Crystal record: Ba2AuSe2Br (R-3m)

Ba2AuSe2Br was modelled from Ba2AuO2Br (R-3m; itself a constructed crystal) by replacing O by Se.

How was it computed?
VASP relaxed the cell in r2SCAN, with PBE PAW potentials (Se, Br, Ba_sv_GW, Au), a 520 eV cutoff, Gaussian smearing of 0.02 eV. That geometry also served for the hybrid DD-RSH-CAM (VASP).

Computing times, on virtual CPUs of a shared Intel Xeon server
Method | k-points | One run
r2SCAN (VASP) | 7×7×7 | not given
r2SCAN (GPAW) | 7×7×7 | 20 min on 6 CPUs
SCAN (VASP) | 7×7×7 | not given
DD-RSH-CAM (VASP) | 4×4×4 | not given
One run is the wall time to compute the 6-atom cell from scratch, at fixed geometry with those k-points, plus any analysis of its bands, orbitals and charges, which differs between methods. One run of DD-RSH-CAM (VASP) leaves out the run for its permittivity.

The cell's proportions changed by 47% as it relaxed. A machine-learned potential finds that this structure, once disturbed, distorts and gains at least 59 meV per atom. The formation energy's elemental references include the Br2 molecule. DD-RSH-CAM is a range-separated dielectric-dependent hybrid on PBE, with full exact exchange at short range and a share 1/ε∞ at long range. Its range is here the published mean, and isn't fitted. By the cell's electronic permittivity in PBEsol, 1/ε∞ is 22.3%.

Where are the atoms?
The crystal is trigonal (R-3m). Its primitive cell in JSON:
{"lattice_angstrom": [[2.7515, 4.7657, 0.0], [-2.7515, 4.7657, 0.0], [0.0, -3.1771, 8.9638]], "species": ["Se", "Se", "Br", "Ba", "Ba", "Au"], "fractional": [[0.0894, 0.0894, 0.2683], [0.9106, 0.9106, 0.7317], [0.5, 0.5, 0.5], [0.2261, 0.2261, 0.6784], [0.7739, 0.7739, 0.3216], [0.0, 0.0, 0.0]]}

What is known of its stability?
At 0 K, PBEsol in the program GPAW finds it unstable against strain.

What does the calculation predict?
Band gap (eV): r2SCAN gives 2.49, DD-RSH-CAM gives 3.83
Formation energy (eV/atom): r2SCAN gives −1.722
Volume per atom (Å³): r2SCAN gives 39.18
Harmonic-mean electron mass (m_e): r2SCAN gives 0.600

In r2SCAN the gap is indirect; the valence edge is mainly Se p and Au d. BEEF-vdW in the program VASP has no result, as it relaxes the crystal to another structure. The hybrid HSE06 in the program VASP has no result, as it relaxes the crystal to another structure.